Relaxed crystal structures

Ag3Ga(PO4)2 (C2/m), relaxed in r2SCAN:
{"group": "C2/m", "cell": {"a": 8.454, "b": 5.277, "c": 7.443, "beta": 95.47}, "sites": [["Ag", "2a", 0, 0, 0], ["Ag", "4i", 0.3493, 0, 0.8403], ["Ga", "2c", 0, 0, 0.5], ["P", "4i", 0.3351, 0, 0.3042], ["O", "4i", 0.2215, 0, 0.4496], ["O", "4i", 0.2455, 0, 0.1132], ["O", "8j", 0.055, 0.2632, 0.6851]]}

CsW(PO4)2 (C2/m), relaxed in r2SCAN:
{"group": "C2/m", "cell": {"a": 8.465, "b": 5.27, "c": 8.774, "beta": 95.03}, "sites": [["Cs", "2a", 0, 0, 0], ["W", "2c", 0, 0, 0.5], ["P", "4i", 0.3655, 0, 0.6834], ["O", "4i", 0.2274, 0, 0.5537], ["O", "4i", 0.3176, 0, 0.8413], ["O", "8j", 0.0303, 0.2639, 0.3484]]}

RbAg2PO4 (I-42m), relaxed in r2SCAN:
{"group": "I-42m", "cell": {"a": 5.77, "c": 7.187}, "sites": [["Rb", "2a", 0, 0, 0], ["Ag", "4d", 0, 0.5, 0.25], ["P", "2b", 0, 0, 0.5], ["O", "8i", 0.1565, 0.1565, 0.3772]]}

CsNb(PO4)2 (C2/m), relaxed in r2SCAN:
{"group": "C2/m", "cell": {"a": 8.737, "b": 5.26, "c": 8.863, "beta": 93.47}, "sites": [["Cs", "2a", 0, 0, 0], ["Nb", "2c", 0, 0, 0.5], ["P", "4i", 0.3568, 0, 0.6924], ["O", "4i", 0.2114, 0, 0.5812], ["O", "4i", 0.322, 0, 0.8535], ["O", "8j", 0.0482, 0.264, 0.3517]]}
